Relaxed crystal structures

Ti7VO8(SO4)8 (P1), relaxed in r2SCAN:
{"group": "P1", "cell": {"a": 8.3, "b": 12.222, "c": 8.3, "alpha": 105.02, "beta": 77.09, "gamma": 74.51}, "sites": [["V", "1a", 0.0324, 0.0551, 0.8059], ["Ti", "1a", 0.5014, 0.9406, 0.6619], ["Ti", "1a", 0.8316, 0.4413, 0.5083], ["Ti", "1a", 0.6808, 0.5563, 0.9722], ["Ti", "1a", 0.5261, 0.0571, 0.3094], ["Ti", "1a", 0.9934, 0.9457, 0.161], ["Ti", "1a", 0.3306, 0.4419, 0.0089], ["Ti", "1a", 0.1784, 0.5582, 0.473], ["S", "1a", 0.4555, 0.3433, 0.5701], ["S", "1a", 0.0191, 0.6569, 0.947], ["S", "1a", 0.0504, 0.155, 0.4731], ["S", "1a", 0.4297, 0.8451, 0.04], ["S", "1a", 0.9564, 0.3412, 0.0691], ["S", "1a", 0.5192, 0.6568, 0.4477], ["S", "1a", 0.5533, 0.1537, 0.9693], ["S", "1a", 0.9328, 0.8467, 0.5434], ["O", "1a", 0.0406, -0.0087, -0.0156], ["O", "1a", 0.5079, 0.4911, -0.0436], ["O", "1a", 0.7812, 0.5087, 0.7463], ["O", "1a", 0.2452, 0.0119, 0.7136], ["O", "1a", 0.0144, 0.2126, 0.9665], ["O", "1a", 0.4961, 0.7863, 0.5199], ["O", "1a", 0.9852, 0.2865, 0.5075], ["O", "1a", 0.5289, 0.7146, 0.9743], ["O", "1a", 0.8362, 0.4098, 0.9938], ["O", "1a", 0.6627, 0.589, 0.4993], ["O", "1a", 0.995, 0.0975, 0.3261], ["O", "1a", 0.5141, 0.9053, 0.1568], ["O", "1a", -0.035, 0.1333, 0.6319], ["O", "1a", 0.431, 0.8892, 0.8926], ["O", "1a", 0.6079, 0.3815, 0.5652], ["O", "1a", 0.8559, 0.6396, 1.0308], ["O", "1a", 0.0591, 0.622, 0.7569], ["O", "1a", 0.358, 0.3563, 0.7493], ["O", "1a", 0.2488, 0.8654, 0.1449], ["O", "1a", 0.2417, 0.1119, 0.4286], ["O", "1a", 0.5412, -0.0107, 0.4866], ["O", "1a", 0.0076, 0.492, 0.4558], ["O", "1a", 0.2814, 0.5081, 0.2466], ["O", "1a", 0.75, 0.0106, 0.2155], ["O", "1a", 0.5137, 0.2151, 0.4609], ["O", "1a", 0.9968, 0.7849, 0.0223], ["O", "1a", 0.4874, 0.2844, 0.0016], ["O", "1a", 0.0285, 0.7153, 0.4722], ["O", "1a", 0.3341, 0.413, 0.4976], ["O", "1a", 0.165, 0.5861, -0.0064], ["O", "1a", 0.4939, 0.0939, 0.8259], ["O", "1a", 0.0148, 0.9012, 0.6673], ["O", "1a", 0.4678, 0.1337, 0.1304], ["O", "1a", 0.9336, 0.8951, 0.4014], ["O", "1a", 0.1087, 0.38, 0.064], ["O", "1a", 0.3544, 0.6418, 0.5315], ["O", "1a", 0.5618, 0.6201, 0.2575], ["O", "1a", 0.8558, 0.3594, 0.2506], ["O", "1a", 0.7494, 0.8651, 0.6461], ["O", "1a", 0.744, 0.1094, 0.922]]}

Ti7TcO8(SO4)8 (P1), relaxed in r2SCAN:
{"group": "P1", "cell": {"a": 8.296, "b": 12.166, "c": 8.301, "alpha": 105.07, "beta": 76.83, "gamma": 74.38}, "sites": [["Tc", "1a", 0.0077, 0.0604, 0.8221], ["Ti", "1a", 0.4778, 0.9467, 0.6782], ["Ti", "1a", 0.8249, 0.4432, 0.521], ["Ti", "1a", 0.6743, 0.5561, 0.9826], ["Ti", "1a", 0.5208, 0.0557, 0.3269], ["Ti", "1a", 0.9831, 0.9439, 0.1726], ["Ti", "1a", 0.3264, 0.4427, 0.0212], ["Ti", "1a", 0.1703, 0.5601, 0.4834], ["S", "1a", 0.48, 0.3438, 0.5538], ["S", "1a", 0.0401, 0.6571, 0.9292], ["S", "1a", 0.0511, 0.1562, 0.476], ["S", "1a", 0.4293, 0.8447, 0.0457], ["S", "1a", 0.9798, 0.3427, 0.0535], ["S", "1a", 0.5404, 0.657, 0.4287], ["S", "1a", 0.5446, 0.1562, 0.9819], ["S", "1a", 0.9274, 0.8475, 0.5463], ["O", "1a", 0.0439, -0.019, -0.0153], ["O", "1a", 0.4865, 0.5161, 0.046], ["O", "1a", 0.7237, 0.4817, 0.7487], ["O", "1a", 0.2483, 0.018, 0.7219], ["O", "1a", -0.0067, 0.2134, 1.0066], ["O", "1a", 0.4816, 0.7854, 0.5394], ["O", "1a", 1.0009, 0.2859, 0.4949], ["O", "1a", 0.5376, 0.714, 0.9726], ["O", "1a", 0.8406, 0.4059, 0.9919], ["O", "1a", 0.6525, 0.5858, 0.508], ["O", "1a", 0.993, 0.0955, 0.3343], ["O", "1a", 0.5109, 0.9058, 0.1645], ["O", "1a", -0.0453, 0.148, 0.645], ["O", "1a", 0.4294, 0.8921, 0.9015], ["O", "1a", 0.6516, 0.3488, 0.4654], ["O", "1a", 0.8947, 0.6115, 0.9293], ["O", "1a", 0.1321, 0.6521, 0.7522], ["O", "1a", 0.4393, 0.3841, 0.7445], ["O", "1a", 0.2495, 0.8592, 0.1465], ["O", "1a", 0.241, 0.1038, 0.4353], ["O", "1a", 0.5476, -0.0155, 0.4878], ["O", "1a", -0.0158, 0.518, 0.5454], ["O", "1a", 0.2212, 0.4848, 0.2494], ["O", "1a", 0.7469, 0.0198, 0.2237], ["O", "1a", 0.4837, 0.2178, 0.4913], ["O", "1a", 0.9704, 0.7838, 0.0509], ["O", "1a", 0.4977, 0.2866, 0.0049], ["O", "1a", 0.0289, 0.7157, 0.4685], ["O", "1a", 0.3393, 0.4192, 0.5058], ["O", "1a", 0.1665, 0.5857, -0.004], ["O", "1a", 0.485, 0.0993, 0.8387], ["O", "1a", 0.0254, 0.8996, 0.6574], ["O", "1a", 0.4565, 0.1423, 0.146], ["O", "1a", 0.9245, 0.8986, 0.4065], ["O", "1a", 0.1496, 0.3504, -0.0341], ["O", "1a", 0.3865, 0.621, 0.4284], ["O", "1a", 0.6451, 0.6405, 0.2496], ["O", "1a", 0.9309, 0.3931, 0.2445], ["O", "1a", 0.7494, 0.8676, 0.6565], ["O", "1a", 0.737, 0.1021, 0.9346]]}

AgTi8O12(SO4)7 (P1), relaxed in r2SCAN:
{"group": "P1", "cell": {"a": 8.284, "b": 12.225, "c": 8.312, "alpha": 106.6, "beta": 79.47, "gamma": 74.7}, "sites": [["Ti", "1a", 0.0187, 0.0563, 0.8249], ["Ti", "1a", 0.4819, 0.9251, 0.6704], ["Ti", "1a", 0.8535, 0.4274, 0.4878], ["Ti", "1a", 0.6621, 0.5357, 0.9576], ["Ti", "1a", 0.5058, 0.047, 0.3291], ["Ti", "1a", 0.9624, 0.9381, 0.1698], ["Ti", "1a", 0.28, 0.4369, 0.0273], ["Ti", "1a", 0.1881, 0.562, 0.4883], ["Ag", "1a", 0.4301, 0.3958, 0.682], ["S", "1a", 0.0103, 0.6497, 0.9572], ["S", "1a", 0.052, 0.146, 0.4724], ["S", "1a", 0.416, 0.8234, 0.0314], ["S", "1a", 0.9335, 0.3395, 0.0806], ["S", "1a", 0.5437, 0.6359, 0.4282], ["S", "1a", 0.5326, 0.1525, 0.9955], ["S", "1a", 0.9163, 0.8415, 0.5435], ["O", "1a", 0.0164, -0.0083, -0.0073], ["O", "1a", 0.4881, 0.4572, -0.0799], ["O", "1a", 0.7613, 0.484, 0.7316], ["O", "1a", 0.244, -0.0089, 0.7201], ["O", "1a", 0.0337, 0.2119, 0.9749], ["O", "1a", 0.4913, 0.7694, 0.4943], ["O", "1a", 1.0201, 0.2688, 0.4609], ["O", "1a", 0.5042, 0.6893, 0.9815], ["O", "1a", 0.8204, 0.3904, 0.9836], ["O", "1a", 0.7079, 0.585, 0.4671], ["O", "1a", 0.9619, 0.0819, 0.36], ["O", "1a", 0.5052, 0.886, 0.1432], ["O", "1a", -0.019, 0.1591, 0.654], ["O", "1a", 0.4322, 0.8484, 0.8682], ["O", "1a", 0.6512, 0.3792, 0.5409], ["O", "1a", 0.8542, 0.6136, 0.9926], ["O", "1a", 0.1025, 0.6052, 0.7717], ["O", "1a", 0.2239, 0.3879, 0.8243], ["O", "1a", 0.2342, 0.8513, 0.1259], ["O", "1a", 0.2389, 0.0793, 0.4059], ["O", "1a", 0.5328, -0.0204, 0.4993], ["O", "1a", 0.0166, 0.4953, 0.4877], ["O", "1a", 0.2695, 0.514, 0.2645], ["O", "1a", 0.7366, -0.0005, 0.2187], ["O", "1a", 0.4898, 0.1818, 0.5064], ["O", "1a", 0.9523, 0.7833, 0.0204], ["O", "1a", 0.4196, 0.2713, 0.0054], ["O", "1a", 0.0578, 0.7337, 0.531], ["O", "1a", 0.3271, 0.3956, 0.4825], ["O", "1a", 0.127, 0.6082, 0.0592], ["O", "1a", 0.512, 0.0577, 0.8497], ["O", "1a", -0.0637, 0.9484, 0.6676], ["O", "1a", 0.4604, 0.1366, 0.1603], ["O", "1a", 0.9299, 0.8549, 0.3739], ["O", "1a", 0.0517, 0.4065, 0.1235], ["O", "1a", 0.406, 0.6029, 0.5245], ["O", "1a", 0.5653, 0.5926, 0.2396], ["O", "1a", 0.8245, 0.3463, 0.2476], ["O", "1a", 0.7491, 0.8307, 0.6197], ["O", "1a", 0.713, 0.1471, 0.9659]]}

Ti7VO8(SO4)8 (P1), relaxed in HSEsol:
{"group": "P1", "cell": {"a": 8.264, "b": 12.143, "c": 8.263, "alpha": 105.04, "beta": 77.07, "gamma": 74.45}, "sites": [["V", "1a", 0.0326, 0.0552, 0.8069], ["Ti", "1a", 0.5018, 0.9405, 0.6636], ["Ti", "1a", 0.8329, 0.4408, 0.5096], ["Ti", "1a", 0.6813, 0.5566, 0.9737], ["Ti", "1a", 0.5271, 0.0568, 0.311], ["Ti", "1a", 0.9945, 0.9451, 0.162], ["Ti", "1a", 0.332, 0.4413, 0.0104], ["Ti", "1a", 0.1793, 0.558, 0.4744], ["S", "1a", 0.4577, 0.3433, 0.5707], ["S", "1a", 0.0211, 0.6564, 0.9473], ["S", "1a", 0.0523, 0.1542, 0.4734], ["S", "1a", 0.431, 0.8454, 0.0409], ["S", "1a", 0.9585, 0.3412, 0.0697], ["S", "1a", 0.5211, 0.6564, 0.4478], ["S", "1a", 0.5553, 0.1531, 0.97], ["S", "1a", 0.9341, 0.8466, 0.5442], ["O", "1a", 0.036, -0.0081, -0.0118], ["O", "1a", 0.5062, 0.4926, -0.0355], ["O", "1a", 0.777, 0.507, 0.7488], ["O", "1a", 0.2444, 0.0109, 0.7204], ["O", "1a", 0.0096, 0.2134, 0.9661], ["O", "1a", 0.4986, 0.7851, 0.5254], ["O", "1a", 0.9838, 0.2854, 0.5075], ["O", "1a", 0.5302, 0.715, 0.9783], ["O", "1a", 0.8367, 0.4135, 1.0002], ["O", "1a", 0.6627, 0.5854, 0.4977], ["O", "1a", 0.9969, 0.0948, 0.3283], ["O", "1a", 0.512, 0.9072, 0.1592], ["O", "1a", -0.0296, 0.1322, 0.6326], ["O", "1a", 0.4357, 0.8879, 0.8922], ["O", "1a", 0.6125, 0.3783, 0.5606], ["O", "1a", 0.8562, 0.64, 1.0263], ["O", "1a", 0.0644, 0.6235, 0.7576], ["O", "1a", 0.3643, 0.3571, 0.751], ["O", "1a", 0.2495, 0.8659, 0.1425], ["O", "1a", 0.2431, 0.1128, 0.4272], ["O", "1a", 0.5359, -0.01, 0.4906], ["O", "1a", 0.0063, 0.4929, 0.4639], ["O", "1a", 0.2774, 0.5064, 0.2491], ["O", "1a", 0.7497, 0.0091, 0.2219], ["O", "1a", 0.51, 0.2155, 0.4624], ["O", "1a", 1.0002, 0.7837, 0.0263], ["O", "1a", 0.4864, 0.2837, 0.0021], ["O", "1a", 0.0296, 0.7153, 0.4775], ["O", "1a", 0.3351, 0.4154, 0.5024], ["O", "1a", 0.1635, 0.583, -0.0056], ["O", "1a", 0.4954, 0.0919, 0.8289], ["O", "1a", 0.0129, 0.9033, 0.6688], ["O", "1a", 0.4739, 0.1329, 0.1316], ["O", "1a", 0.9391, 0.8924, 0.3997], ["O", "1a", 0.1137, 0.3762, 0.0594], ["O", "1a", 0.3558, 0.641, 0.5268], ["O", "1a", 0.5656, 0.6229, 0.2583], ["O", "1a", 0.8628, 0.3591, 0.252], ["O", "1a", 0.7501, 0.8661, 0.6436], ["O", "1a", 0.7456, 0.1103, 0.9203]]}

CuTi8O10(O2)(SO4)7 (P1), relaxed in r2SCAN:
{"group": "P1", "cell": {"a": 8.243, "b": 23.171, "c": 8.39, "alpha": 109.63, "beta": 76.46, "gamma": 93.66}, "sites": [["Cu", "1a", 0.3518, 0.4079, 0.9189], ["Cu", "1a", 0.8422, 0.8728, 0.9194], ["Ti", "1a", 0.0065, 0.5649, 0.3363], ["Ti", "1a", 0.0187, 0.0563, 0.8249], ["Ti", "1a", 0.0251, 0.2552, 0.5323], ["Ti", "1a", 0.4038, 0.5059, 0.1983], ["Ti", "1a", 0.4324, 0.0016, 0.6743], ["Ti", "1a", 0.4319, 0.3194, 0.4889], ["Ti", "1a", 0.4769, 0.8102, 0.9997], ["Ti", "1a", 0.4938, 0.5482, 0.8241], ["Ti", "1a", 0.4998, 0.2446, 0.0175], ["Ti", "1a", 0.5028, 0.7524, 0.551], ["Ti", "1a", 0.5287, 0.0657, 0.3362], ["Ti", "1a", 0.9124, 0.8152, 0.4851], ["Ti", "1a", 0.9171, 0.501, 0.6746], ["Ti", "1a", 0.938, 0.0096, 0.1931], ["Ti", "1a", 0.9664, 0.743, 0.0196], ["Ti", "1a", 0.996, 0.3236, 0.9758], ["S", "1a", 0.0799, 0.6069, 0.9771], ["S", "1a", 0.0928, 0.7068, 0.5674], ["S", "1a", 0.1074, 0.1114, 0.4887], ["S", "1a", 0.111, 0.2024, 0.0605], ["S", "1a", 0.3088, 0.4551, 0.5391], ["S", "1a", 0.3321, 0.8565, 0.4322], ["S", "1a", 0.3436, 0.9556, 0.0575], ["S", "1a", 0.5819, 0.6903, 0.0771], ["S", "1a", 0.5832, 0.6078, 0.4981], ["S", "1a", 0.6011, 0.1071, 0.9782], ["S", "1a", 0.6192, 0.2087, 0.5615], ["S", "1a", 0.8192, 0.46, 0.0591], ["S", "1a", 0.8295, 0.9569, 0.5476], ["S", "1a", 0.8428, 0.3604, 0.4128], ["O", "1a", 0.0038, 0.0994, 0.6429], ["O", "1a", 0.0107, 0.2455, 0.0248], ["O", "1a", 0.0117, 0.0212, 0.9895], ["O", "1a", 0.0209, 0.645, 0.514], ["O", "1a", 0.0241, 0.7358, 0.7543], ["O", "1a", 0.0272, 0.0876, 0.3405], ["O", "1a", 0.0378, 0.7411, 0.4688], ["O", "1a", 0.0514, 0.1402, 0.9854], ["O", "1a", 0.0777, 0.8248, 0.0253], ["O", "1a", 0.0968, 0.2164, 0.2447], ["O", "1a", 0.1069, 0.6719, 0.9841], ["O", "1a", 0.124, 0.1785, 0.5276], ["O", "1a", 0.1393, 0.4589, 0.6515], ["O", "1a", 0.1644, 0.845, 0.4016], ["O", "1a", 0.1748, 0.968, 0.1682], ["O", "1a", 0.1869, 0.7883, 0.0335], ["O", "1a", 0.1974, 0.3482, 0.928], ["O", "1a", 0.2177, 0.2936, 0.5312], ["O", "1a", 0.2194, 0.5562, 0.2451], ["O", "1a", 0.2296, 0.0385, 0.7279], ["O", "1a", 0.2419, 0.5762, 0.9296], ["O", "1a", 0.2729, 0.0836, 0.4414], ["O", "1a", 0.2747, 0.7018, 0.5262], ["O", "1a", 0.2873, 0.2057, 0.9662], ["O", "1a", 0.3011, 0.4342, 0.148], ["O", "1a", 0.3222, 0.4963, 0.4386], ["O", "1a", 0.3477, 0.9206, 0.5392], ["O", "1a", 0.3523, 0.3917, 0.4285], ["O", "1a", 0.3561, 0.9658, 0.8931], ["O", "1a", 0.3726, 0.8169, 0.525], ["O", "1a", 0.3903, 0.8903, 0.0206], ["O", "1a", 0.4298, 0.4768, 0.6515], ["O", "1a", 0.4338, 0.271, 0.2331], ["O", "1a", 0.4409, 0.777, 0.7787], ["O", "1a", 0.4438, 0.3683, 0.6955], ["O", "1a", 0.4536, 0.8436, 0.2639], ["O", "1a", 0.457, 0.4903, 0.9569], ["O", "1a", 0.4669, 0.9926, 0.1511], ["O", "1a", 0.4747, 0.7264, 0.0238], ["O", "1a", 0.4847, 0.5964, 0.6569], ["O", "1a", 0.4947, 0.0763, 0.8558], ["O", "1a", 0.4972, 0.5851, 0.3547], ["O", "1a", 0.5141, 0.0238, 0.4931], ["O", "1a", 0.5142, 0.1112, 0.1558], ["O", "1a", 0.5309, 0.6256, 0.0173], ["O", "1a", 0.5475, 0.1467, 0.51], ["O", "1a", 0.5495, 0.2451, 0.4776], ["O", "1a", 0.5633, 0.7121, 0.2639], ["O", "1a", 0.5671, 0.2362, 0.7499], ["O", "1a", 0.5931, 0.3275, 0.0234], ["O", "1a", 0.6008, 0.6751, 0.5399], ["O", "1a", 0.6311, 0.1703, 0.9705], ["O", "1a", 0.6487, 0.4702, 0.167], ["O", "1a", 0.6577, 0.963, 0.6549], ["O", "1a", 0.6757, 0.345, 0.3828], ["O", "1a", 0.6917, 0.8165, 0.9634], ["O", "1a", 0.7007, 0.7907, 0.5406], ["O", "1a", 0.7044, 0.5357, 0.7399], ["O", "1a", 0.7131, 0.2943, 0.0279], ["O", "1a", 0.7402, 0.0535, 0.249], ["O", "1a", 0.7487, 0.5797, 0.4458], ["O", "1a", 0.7584, 0.6942, 0.9847], ["O", "1a", 0.7617, 0.0752, 0.9233], ["O", "1a", 0.801, 0.2039, 0.5011], ["O", "1a", 0.8357, 0.4216, 0.5489], ["O", "1a", 0.8363, 0.481, 0.911], ["O", "1a", 0.854, 0.9331, 0.1051], ["O", "1a", 0.8539, 0.9928, 0.4314], ["O", "1a", 0.861, 0.8913, 0.4431], ["O", "1a", 0.8632, 0.3941, 0.9933], ["O", "1a", 0.903, 0.3168, 0.4804], ["O", "1a", 0.9049, 0.772, 0.237], ["O", "1a", 0.9358, 0.8566, 0.7019], ["O", "1a", 0.9408, 0.4906, 0.1644], ["O", "1a", 0.947, 0.9773, 0.6639], ["O", "1a", 0.9544, 0.2824, 0.7616], ["O", "1a", 0.9575, 0.3622, 0.2517], ["O", "1a", 0.9825, 0.6062, 0.1474], ["O", "1a", 0.9884, 0.5784, 0.8394], ["O", "1a", 0.9939, 0.5237, 0.4937]]}

CrTi7O8(SO4)8 (P1), relaxed in r2SCAN:
{"group": "P1", "cell": {"a": 8.245, "b": 12.105, "c": 8.247, "alpha": 104.69, "beta": 76.93, "gamma": 74.11}, "sites": [["Cr", "1a", 0.0212, 0.0527, 0.819], ["Ti", "1a", 0.4861, 0.9456, 0.6776], ["Ti", "1a", 0.8305, 0.4371, 0.5181], ["Ti", "1a", 0.6751, 0.5555, 0.9813], ["Ti", "1a", 0.5163, 0.0563, 0.3213], ["Ti", "1a", 0.9822, 0.9459, 0.1753], ["Ti", "1a", 0.3283, 0.4398, 0.0201], ["Ti", "1a", 0.1693, 0.5623, 0.4831], ["S", "1a", 0.483, 0.3407, 0.553], ["S", "1a", 0.038, 0.6592, 0.9293], ["S", "1a", 0.0491, 0.1511, 0.4824], ["S", "1a", 0.427, 0.8456, 0.0461], ["S", "1a", 0.9855, 0.3355, 0.0514], ["S", "1a", 0.5396, 0.6576, 0.4269], ["S", "1a", 0.5548, 0.153, 0.9741], ["S", "1a", 0.9291, 0.8502, 0.5515], ["O", "1a", 0.0385, -0.0164, -0.0161], ["O", "1a", 0.4858, 0.5161, 0.0468], ["O", "1a", 0.7222, 0.4815, 0.748], ["O", "1a", 0.2421, 0.0167, 0.7249], ["O", "1a", -0.0065, 0.2086, 0.9929], ["O", "1a", 0.4951, 0.7806, 0.5522], ["O", "1a", 1.003, 0.283, 0.5122], ["O", "1a", 0.531, 0.7142, 0.9641], ["O", "1a", 0.8414, 0.411, 1.0037], ["O", "1a", 0.6528, 0.5709, 0.4889], ["O", "1a", 0.9863, 0.0993, 0.3374], ["O", "1a", 0.5169, 0.9007, 0.1625], ["O", "1a", -0.043, 0.1354, 0.6468], ["O", "1a", 0.4193, 0.9014, 0.909], ["O", "1a", 0.6619, 0.3353, 0.4643], ["O", "1a", 0.8883, 0.6173, 0.9295], ["O", "1a", 0.127, 0.6582, 0.7531], ["O", "1a", 0.4445, 0.3757, 0.7438], ["O", "1a", 0.2466, 0.8625, 0.1524], ["O", "1a", 0.2412, 0.0942, 0.4333], ["O", "1a", 0.543, -0.0177, 0.4875], ["O", "1a", -0.0139, 0.515, 0.5452], ["O", "1a", 0.2207, 0.4843, 0.2499], ["O", "1a", 0.7439, 0.0215, 0.2268], ["O", "1a", 0.468, 0.2196, 0.4867], ["O", "1a", 0.9725, 0.7842, 0.0571], ["O", "1a", 0.5051, 0.2856, 0.0085], ["O", "1a", 0.021, 0.7165, 0.4685], ["O", "1a", 0.3493, 0.4276, 0.5095], ["O", "1a", 0.1666, 0.5814, -0.0108], ["O", "1a", 0.4898, 0.1023, 0.8298], ["O", "1a", 0.0317, 0.8962, 0.6602], ["O", "1a", 0.4629, 0.1343, 0.1352], ["O", "1a", 0.9221, 0.904, 0.4129], ["O", "1a", 0.1556, 0.345, -0.036], ["O", "1a", 0.376, 0.6329, 0.4288], ["O", "1a", 0.6384, 0.6499, 0.2497], ["O", "1a", 0.9452, 0.3772, 0.2435], ["O", "1a", 0.7484, 0.8727, 0.6649], ["O", "1a", 0.7472, 0.0975, 0.9248]]}

MnTi7O8(SO4)8 (P1), relaxed in r2SCAN:
{"group": "P1", "cell": {"a": 8.237, "b": 12.075, "c": 8.245, "alpha": 104.85, "beta": 76.84, "gamma": 74.23}, "sites": [["Mn", "1a", 0.0127, 0.0566, 0.8185], ["Ti", "1a", 0.4739, 0.95, 0.6832], ["Ti", "1a", 0.8309, 0.4389, 0.5194], ["Ti", "1a", 0.6751, 0.5582, 0.9824], ["Ti", "1a", 0.5219, 0.0543, 0.3249], ["Ti", "1a", 0.9871, 0.9488, 0.1703], ["Ti", "1a", 0.3311, 0.4391, 0.0202], ["Ti", "1a", 0.1716, 0.5623, 0.4831], ["S", "1a", 0.4828, 0.3416, 0.5538], ["S", "1a", 0.0396, 0.6593, 0.9298], ["S", "1a", 0.0519, 0.1528, 0.482], ["S", "1a", 0.4302, 0.8467, 0.0473], ["S", "1a", 0.9865, 0.3344, 0.0502], ["S", "1a", 0.5406, 0.6592, 0.4281], ["S", "1a", 0.5563, 0.1531, 0.9759], ["S", "1a", 0.9278, 0.8537, 0.5535], ["O", "1a", 0.0465, -0.015, -0.0202], ["O", "1a", 0.4864, 0.5168, 0.0485], ["O", "1a", 0.7221, 0.4826, 0.7494], ["O", "1a", 0.2392, 0.0229, 0.7259], ["O", "1a", -0.022, 0.2101, 0.9923], ["O", "1a", 0.4849, 0.7835, 0.5553], ["O", "1a", 1.0045, 0.2856, 0.5164], ["O", "1a", 0.5285, 0.714, 0.9645], ["O", "1a", 0.8486, 0.4163, 1.004], ["O", "1a", 0.6605, 0.5761, 0.4893], ["O", "1a", 0.9879, 0.1029, 0.3367], ["O", "1a", 0.5241, 0.899, 0.1612], ["O", "1a", -0.043, 0.1359, 0.6457], ["O", "1a", 0.4253, 0.9016, 0.9094], ["O", "1a", 0.6595, 0.3405, 0.465], ["O", "1a", 0.8831, 0.6251, 0.9282], ["O", "1a", 0.1368, 0.6536, 0.7531], ["O", "1a", 0.4424, 0.3814, 0.7456], ["O", "1a", 0.2491, 0.8669, 0.156], ["O", "1a", 0.2437, 0.0958, 0.4326], ["O", "1a", 0.5469, -0.0191, 0.4871], ["O", "1a", -0.0146, 0.5178, 0.5466], ["O", "1a", 0.2209, 0.4835, 0.2499], ["O", "1a", 0.7486, 0.022, 0.2252], ["O", "1a", 0.4761, 0.2175, 0.4927], ["O", "1a", 0.9822, 0.7847, 0.0553], ["O", "1a", 0.5126, 0.2854, 0.0063], ["O", "1a", 0.0281, 0.7202, 0.4731], ["O", "1a", 0.3459, 0.4221, 0.5058], ["O", "1a", 0.1575, 0.5777, -0.0056], ["O", "1a", 0.4888, 0.1033, 0.8329], ["O", "1a", 0.0302, 0.9018, 0.666], ["O", "1a", 0.4647, 0.1369, 0.1389], ["O", "1a", 0.9254, 0.9069, 0.4146], ["O", "1a", 0.1626, 0.3349, -0.0377], ["O", "1a", 0.3835, 0.6258, 0.4272], ["O", "1a", 0.6367, 0.6543, 0.2513], ["O", "1a", 0.9465, 0.3734, 0.2423], ["O", "1a", 0.7487, 0.8734, 0.6644], ["O", "1a", 0.749, 0.0933, 0.9242]]}

Ti7MoO8(SO4)8 (P1), relaxed in r2SCAN:
{"group": "P1", "cell": {"a": 8.306, "b": 12.193, "c": 8.305, "alpha": 105.14, "beta": 76.77, "gamma": 74.58}, "sites": [["Mo", "1a", 0.0169, 0.0591, 0.8251], ["Ti", "1a", 0.4859, 0.9421, 0.6714], ["Ti", "1a", 0.8233, 0.4452, 0.5199], ["Ti", "1a", 0.6762, 0.5543, 0.9818], ["Ti", "1a", 0.5199, 0.0578, 0.3252], ["Ti", "1a", 0.981, 0.9404, 0.1755], ["Ti", "1a", 0.3244, 0.4446, 0.0194], ["Ti", "1a", 0.1733, 0.5564, 0.4813], ["S", "1a", 0.4796, 0.3444, 0.5505], ["S", "1a", 0.0427, 0.6551, 0.9269], ["S", "1a", 0.0517, 0.1576, 0.4755], ["S", "1a", 0.4291, 0.8433, 0.0406], ["S", "1a", 0.9788, 0.3463, 0.0543], ["S", "1a", 0.5429, 0.6551, 0.4273], ["S", "1a", 0.5481, 0.158, 0.9783], ["S", "1a", 0.9317, 0.842, 0.541], ["O", "1a", 0.042, -0.017, -0.0127], ["O", "1a", 0.4861, 0.5178, 0.0442], ["O", "1a", 0.7245, 0.4812, 0.747], ["O", "1a", 0.2509, 0.0169, 0.7186], ["O", "1a", 0.0036, 0.2163, 1.0118], ["O", "1a", 0.4745, 0.7853, 0.5308], ["O", "1a", 0.9944, 0.2852, 0.4859], ["O", "1a", 0.5459, 0.7155, 0.9746], ["O", "1a", 0.8371, 0.4021, 0.9896], ["O", "1a", 0.6557, 0.5929, 0.5142], ["O", "1a", 0.999, 0.0889, 0.336], ["O", "1a", 0.5005, 0.9133, 0.1615], ["O", "1a", -0.0384, 0.1511, 0.647], ["O", "1a", 0.4288, 0.8864, 0.8922], ["O", "1a", 0.6456, 0.3564, 0.4619], ["O", "1a", 0.9026, 0.6042, 0.926], ["O", "1a", 0.1388, 0.646, 0.7486], ["O", "1a", 0.4357, 0.3893, 0.7414], ["O", "1a", 0.2505, 0.8531, 0.1369], ["O", "1a", 0.2423, 0.1122, 0.4357], ["O", "1a", 0.5467, -0.0157, 0.4843], ["O", "1a", -0.0145, 0.5174, 0.545], ["O", "1a", 0.2244, 0.4819, 0.2465], ["O", "1a", 0.7481, 0.0168, 0.2206], ["O", "1a", 0.4971, 0.2153, 0.4917], ["O", "1a", 0.966, 0.7834, 0.0415], ["O", "1a", 0.4952, 0.2864, -0.0069], ["O", "1a", 0.0361, 0.7113, 0.4641], ["O", "1a", 0.3352, 0.4101, 0.4978], ["O", "1a", 0.1676, 0.5917, 0.0023], ["O", "1a", 0.492, 0.0933, 0.8384], ["O", "1a", 0.0216, 0.8984, 0.6545], ["O", "1a", 0.464, 0.1476, 0.1467], ["O", "1a", 0.9282, 0.8908, 0.3983], ["O", "1a", 0.144, 0.3596, -0.0354], ["O", "1a", 0.3957, 0.6114, 0.4266], ["O", "1a", 0.6494, 0.6361, 0.2476], ["O", "1a", 0.9276, 0.402, 0.245], ["O", "1a", 0.7522, 0.8593, 0.6456], ["O", "1a", 0.7412, 0.1102, 0.9307]]}
